Relaxed surfaces of ZnTiMoO6 (P-421m)

Miller indices refer to the conventional cell with roughly a = 4.7 Å, c = 9.0 Å. A slab's termination, or an adsorbate's site, needn't be the most stable one. Unless it was free, the lattice is the bulk crystal's, which may come from another functional.

A (001) slab (4 Mo, 24 O, 4 Ti and 4 Zn atoms), relaxed in r2SCAN with the first 18 atoms held:
36
Lattice="4.6048 0 0 0 4.6048 0 0 0 31.2046" pbc="T T F"
Ti 0 2.302 11.667
O 3.21 0.907 11.774
O 1.395 3.697 11.774
O 0.981 1.321 13.137
O 3.624 3.284 13.137
Mo 2.302 0 13.458
O 3.226 0.923 14.692
Zn 0 2.302 14.678
O 1.379 3.681 14.692
Zn 2.302 0 16.526
O 0.923 1.379 16.513
O 3.681 3.226 16.513
Mo 0 2.302 17.747
O 3.284 0.981 18.068
O 1.321 3.624 18.068
O 0.907 1.395 19.431
O 3.697 3.21 19.431
Ti 2.302 0 19.537
O 0.959 1.343 7.345
O 3.646 3.261 7.345
Zn 2.302 0 7.541
Mo 0 2.302 8.507
O 3.304 1.001 8.918
O 1.301 3.603 8.918
O 0.91 1.392 10.272
O 3.694 3.213 10.272
Ti 2.302 0 10.41
Ti 0 2.302 20.794
O 3.213 0.91 20.933
O 1.392 3.694 20.933
O 1.001 1.301 22.287
O 3.603 3.304 22.287
Mo 2.302 0 22.697
Zn 0 2.302 23.664
O 3.261 0.959 23.86
O 1.343 3.646 23.86

A (110) slab (8 Mo, 48 O, 8 Ti and 8 Zn atoms), relaxed in r2SCAN with the first 30 atoms held:
72
Lattice="6.5122 0 0 0 9.163 0 0 0 28.2055" pbc="T T F"
Ti 1.628 0.646 12.475
O 0.241 2.116 12.475
O 3.016 2.116 12.475
Mo 4.884 2.437 12.475
Zn 1.628 3.657 12.475
O 0.322 5.492 12.475
O 2.934 5.492 12.475
Zn 4.884 5.505 12.475
Mo 1.628 6.726 12.475
O 0.345 8.41 12.475
O 2.911 8.41 12.475
Ti 4.884 8.517 12.475
O 4.884 0.753 13.758
O 4.884 3.671 13.781
O 4.884 7.047 13.862
O 1.628 7.047 14.343
O 1.628 0.753 14.448
O 1.628 3.671 14.425
Ti 4.884 0.646 15.731
O 3.497 2.116 15.731
O 6.272 2.116 15.731
Mo 1.628 2.437 15.731
Zn 4.884 3.657 15.731
Zn 1.628 5.505 15.731
O 3.578 5.492 15.731
O 6.19 5.492 15.731
Mo 4.884 6.726 15.731
O 3.601 8.41 15.731
O 6.167 8.41 15.731
Ti 1.628 8.517 15.731
O 4.884 7.024 7.354
O 1.628 3.692 7.714
O 1.628 0.8 8.015
Mo 1.628 2.452 8.873
O 3.602 2.192 8.973
O 6.166 2.192 8.973
Mo 4.884 6.751 9.016
O 3.578 8.495 9.11
O 6.19 8.495 9.11
Zn 4.884 3.747 9.238
O 3.543 5.505 9.164
O 6.226 5.505 9.164
Ti 4.884 0.732 9.346
Ti 1.628 8.674 9.38
Zn 1.628 5.327 9.565
O 1.628 3.561 10.424
O 1.628 0.814 10.543
O 1.628 7.053 10.566
O 4.884 7.154 11.133
O 4.884 0.81 11.156
O 4.884 3.678 11.186
O 1.628 0.81 17.05
O 1.628 3.678 17.02
O 1.628 7.154 17.072
O 4.884 7.053 17.639
O 4.884 0.814 17.662
O 4.884 3.561 17.782
Zn 4.884 5.327 18.641
Ti 4.884 8.674 18.826
Ti 1.628 0.732 18.859
Zn 1.628 3.747 18.968
O 0.287 5.505 19.041
O 2.969 5.505 19.041
O 0.322 8.495 19.096
O 2.934 8.495 19.096
O 0.346 2.192 19.232
O 2.91 2.192 19.232
Mo 1.628 6.751 19.189
Mo 4.884 2.452 19.332
O 4.884 0.8 20.19
O 4.884 3.692 20.491
O 1.628 7.024 20.852
